Relaxed structures: P4/mmm MnGa(001) on P63/mmc Cr2AlC(0001)

7 cells of MnGa(001) on 8 of Cr2AlC(0001), with [100] along [11-20]; the film is strained by +2.1% and +1.1% in the plane and −1.7% along its normal. The learned potential PET-MAD placed the film on the substrate, for up to three pairs of terminations. DFT then relaxed up to 6 Å on each side of the interface, with the rest of the substrate held and the rest of the film rigid, and the same atoms of each slab alone.

The interface (16 Al, 16 C, 32 Cr, 28 Ga and 28 Mn atoms), relaxed in r2SCAN+rVV10:
120
Lattice="2.8242 0 0 0 19.5668 0 0 0 38.4" pbc="T T F"
Al 2.819 1.637 6.571
Al 1.407 4.082 6.571
Al 2.819 6.528 6.571
Al 1.407 8.974 6.571
Al 2.819 11.42 6.571
Al 1.407 13.866 6.571
Al 2.819 16.312 6.571
Al 1.407 18.758 6.571
Cr 1.412 0.818 8.746
Cr 0 3.264 8.746
Cr 1.412 5.71 8.746
Cr 0 8.156 8.746
Cr 1.412 10.602 8.746
Cr 0 13.047 8.746
Cr 1.412 15.493 8.746
Cr 0 17.939 8.746
C 0 0.004 9.804
C 1.412 2.45 9.804
C 0 4.895 9.804
C 1.412 7.341 9.804
C 0 9.787 9.804
C 1.412 12.233 9.804
C 0 14.679 9.804
C 1.412 17.125 9.804
Cr 0.001 1.633 10.885
Cr 1.413 4.079 10.885
Cr 0.001 6.525 10.885
Cr 1.413 8.971 10.885
Cr 0.001 11.417 10.885
Cr 1.413 13.862 10.885
Cr 0.001 16.308 10.885
Cr 1.413 18.754 10.885
Al 1.415 5.703 12.934
Al 1.413 0.795 13.007
Al 0.001 3.235 12.953
Al 0.001 8.161 12.951
Al 1.416 10.61 12.972
Al 0 13.049 12.996
Al 1.415 15.5 13.007
Al 0 17.942 13.013
Cr 1.414 4.097 14.997
Cr 0.007 6.562 15.007
Cr 1.413 8.978 15.041
Cr 0.002 1.687 15.121
Cr 0.011 11.418 15.112
Cr 1.41 13.839 15.124
Cr 0.002 16.27 15.148
Cr 1.412 18.764 15.158
C 2.817 4.917 16.075
C 1.433 7.328 16.138
C 2.815 0.036 16.207
C 1.428 2.508 16.195
C 2.818 9.736 16.193
C 1.424 17.115 16.219
C 1.436 12.194 16.26
C 2.814 14.633 16.268
Cr 1.398 5.7 17.133
Cr 1.386 0.872 17.319
Cr 0.032 3.37 17.286
Cr 0.033 8.092 17.293
Cr 1.401 10.511 17.287
Cr 0.038 12.98 17.405
Cr 1.394 15.461 17.354
Cr 0.027 17.948 17.353
Mn 2.504 5.689 19.298
Mn 2.212 0.007 19.439
Mn 1.906 2.805 19.394
Mn 1.847 8.562 19.406
Mn 2.221 11.376 19.443
Mn 2.078 14.124 19.486
Mn 2.076 16.832 19.459
Ga 0.662 1.454 21.223
Ga 0.735 4.267 21.204
Ga 0.723 7.088 21.217
Ga 0.654 9.926 21.239
Ga 0.726 18.233 21.239
Ga 0.728 12.71 21.253
Ga 0.675 15.482 21.257
Mn 2.118 0.088 23.01
Mn 2.098 2.884 22.992
Mn 2.148 5.683 22.988
Mn 2.092 8.488 22.988
Mn 2.116 11.292 23.012
Mn 2.113 14.083 23.022
Mn 2.112 16.869 23.024
Ga 0.702 1.496 24.787
Ga 0.702 4.291 24.787
Ga 0.702 7.086 24.787
Ga 0.702 9.882 24.787
Ga 0.702 12.677 24.787
Ga 0.702 15.472 24.787
Ga 0.702 18.267 24.787
Mn 2.114 0.098 26.576
Mn 2.114 2.893 26.576
Mn 2.114 5.689 26.576
Mn 2.114 8.484 26.576
Mn 2.114 11.279 26.576
Mn 2.114 14.075 26.576
Mn 2.114 16.87 26.576
Ga 0.702 1.496 28.365
Ga 0.702 4.291 28.365
Ga 0.702 7.086 28.365
Ga 0.702 9.882 28.365
Ga 0.702 12.677 28.365
Ga 0.702 15.472 28.365
Ga 0.702 18.267 28.365
Mn 2.114 0.098 30.154
Mn 2.114 2.893 30.154
Mn 2.114 5.689 30.154
Mn 2.114 8.484 30.154
Mn 2.114 11.279 30.154
Mn 2.114 14.075 30.154
Mn 2.114 16.87 30.154
Ga 0.702 1.496 31.943
Ga 0.702 4.291 31.943
Ga 0.702 7.086 31.943
Ga 0.702 9.882 31.943
Ga 0.702 12.677 31.943
Ga 0.702 15.472 31.943
Ga 0.702 18.267 31.943

The strained slab of P4/mmm MnGa(001) alone (28 Ga and 28 Mn atoms), relaxed in r2SCAN+rVV10:
56
Lattice="2.8242 0 0 0 19.5668 0 0 0 25.6" pbc="T T F"
Mn 2.119 0.107 6.597
Mn 2.119 2.902 6.597
Mn 2.119 5.698 6.597
Mn 2.119 8.493 6.597
Mn 2.119 11.288 6.597
Mn 2.119 14.084 6.597
Mn 2.119 16.879 6.597
Ga 0.707 1.505 8.344
Ga 0.707 4.3 8.344
Ga 0.707 7.095 8.344
Ga 0.707 9.891 8.344
Ga 0.707 12.686 8.344
Ga 0.707 15.481 8.344
Ga 0.707 18.276 8.344
Mn 2.119 0.107 10.12
Mn 2.119 2.902 10.12
Mn 2.119 5.698 10.12
Mn 2.119 8.493 10.12
Mn 2.119 11.288 10.12
Mn 2.119 14.084 10.12
Mn 2.119 16.879 10.12
Ga 0.707 1.505 11.906
Ga 0.707 4.3 11.906
Ga 0.707 7.095 11.906
Ga 0.707 9.891 11.906
Ga 0.707 12.686 11.906
Ga 0.707 15.481 11.906
Ga 0.707 18.276 11.906
Mn 2.119 0.107 13.694
Mn 2.119 2.902 13.694
Mn 2.119 5.698 13.694
Mn 2.119 8.493 13.694
Mn 2.119 11.288 13.694
Mn 2.119 14.084 13.694
Mn 2.119 16.879 13.694
Ga 0.707 1.505 15.484
Ga 0.707 4.3 15.484
Ga 0.707 7.095 15.484
Ga 0.707 9.891 15.484
Ga 0.707 12.686 15.484
Ga 0.707 15.481 15.484
Ga 0.707 18.276 15.484
Mn 2.119 0.107 17.273
Mn 2.119 2.902 17.273
Mn 2.119 5.698 17.273
Mn 2.119 8.493 17.273
Mn 2.119 11.288 17.273
Mn 2.119 14.084 17.273
Mn 2.119 16.879 17.273
Ga 0.707 1.505 19.062
Ga 0.707 4.3 19.062
Ga 0.707 7.095 19.062
Ga 0.707 9.891 19.062
Ga 0.707 12.686 19.062
Ga 0.707 15.481 19.062
Ga 0.707 18.276 19.062

The interface (16 Al, 16 C, 32 Cr, 28 Ga and 28 Mn atoms), relaxed in r2SCAN+rVV10:
120
Lattice="2.8242 0 0 0 19.5668 0 0 0 38.4" pbc="T T F"
Cr 0.002 1.631 6.577
Cr 1.414 4.077 6.577
Cr 0.002 6.523 6.577
Cr 1.414 8.968 6.577
Cr 0.002 11.414 6.577
Cr 1.414 13.86 6.577
Cr 0.002 16.306 6.577
Cr 1.414 18.752 6.577
C 0.002 0.001 7.588
C 1.414 2.447 7.588
C 0.002 4.893 7.588
C 1.414 7.339 7.588
C 0.002 9.785 7.588
C 1.414 12.231 7.588
C 0.002 14.676 7.588
C 1.414 17.122 7.588
Cr 1.416 0.817 8.682
Cr 0.004 3.262 8.682
Cr 1.416 5.708 8.682
Cr 0.004 8.154 8.682
Cr 1.416 10.6 8.682
Cr 0.004 13.046 8.682
Cr 1.416 15.492 8.682
Cr 0.004 17.938 8.682
Al 0 1.631 10.782
Al 1.412 4.076 10.782
Al 0 6.522 10.782
Al 1.412 8.968 10.782
Al 0 11.414 10.782
Al 1.412 13.86 10.782
Al 0 16.306 10.782
Al 1.412 18.752 10.782
Cr 1.412 10.55 12.829
Cr 0 13.029 12.8
Cr 1.413 5.634 12.94
Cr 0.001 8.111 12.857
Cr 1.412 15.506 12.856
Cr 0 17.96 12.927
Cr 1.413 0.791 12.967
Cr 0.001 3.262 12.956
C 0 9.788 13.933
C 1.412 12.205 13.871
C 0 14.661 13.904
C 1.413 7.347 13.982
C 1.412 17.124 14.038
C 1.413 2.473 14.118
C 0 4.899 14.13
C 0 19.56 14.126
Cr 0 11.421 14.935
Cr 1.412 13.823 14.935
Cr 1.412 9.011 15.042
Cr 0 16.259 15.026
Cr 0 1.639 15.098
Cr 0.001 6.601 15.058
Cr 1.411 18.732 15.341
Cr 1.412 4.156 15.356
Al 1.412 10.721 16.987
Al 2.823 12.94 16.979
Al 1.411 15.213 16.965
Al 2.821 8.351 17.255
Al 2.817 0.36 17.411
Al 2.819 2.983 17.406
Al 2.812 5.621 17.404
Al 2.821 17.341 17.431
Mn 1.402 7.074 19.237
Mn 1.407 12.779 19.221
Mn 1.404 1.644 19.303
Mn 1.404 4.346 19.252
Mn 1.404 9.8 19.335
Mn 1.407 18.501 19.282
Mn 1.403 15.732 19.427
Ga 2.817 11.352 20.988
Ga 2.817 14.171 21.013
Ga 2.817 0.247 21.079
Ga 2.816 3.009 21.068
Ga 2.816 5.745 21.05
Ga 2.816 8.487 21.067
Ga 2.816 17.084 21.098
Mn 1.404 9.972 22.819
Mn 1.404 12.768 22.82
Mn 1.404 15.576 22.816
Mn 1.404 1.613 22.864
Mn 1.404 4.388 22.864
Mn 1.404 7.163 22.863
Mn 1.404 18.395 22.88
Ga 2.816 0.199 24.633
Ga 2.816 2.995 24.633
Ga 2.816 5.79 24.633
Ga 2.816 8.585 24.633
Ga 2.816 11.38 24.633
Ga 2.816 14.176 24.633
Ga 2.816 16.971 24.633
Mn 1.404 1.597 26.422
Mn 1.404 4.392 26.422
Mn 1.404 7.188 26.422
Mn 1.404 9.983 26.422
Mn 1.404 12.778 26.422
Mn 1.404 15.573 26.422
Mn 1.404 18.369 26.422
Ga 2.816 0.199 28.211
Ga 2.816 2.995 28.211
Ga 2.816 5.79 28.211
Ga 2.816 8.585 28.211
Ga 2.816 11.38 28.211
Ga 2.816 14.176 28.211
Ga 2.816 16.971 28.211
Mn 1.404 1.597 30
Mn 1.404 4.392 30
Mn 1.404 7.188 30
Mn 1.404 9.983 30
Mn 1.404 12.778 30
Mn 1.404 15.573 30
Mn 1.404 18.369 30
Ga 2.816 0.199 31.79
Ga 2.816 2.995 31.79
Ga 2.816 5.79 31.79
Ga 2.816 8.585 31.79
Ga 2.816 11.38 31.79
Ga 2.816 14.176 31.79
Ga 2.816 16.971 31.79
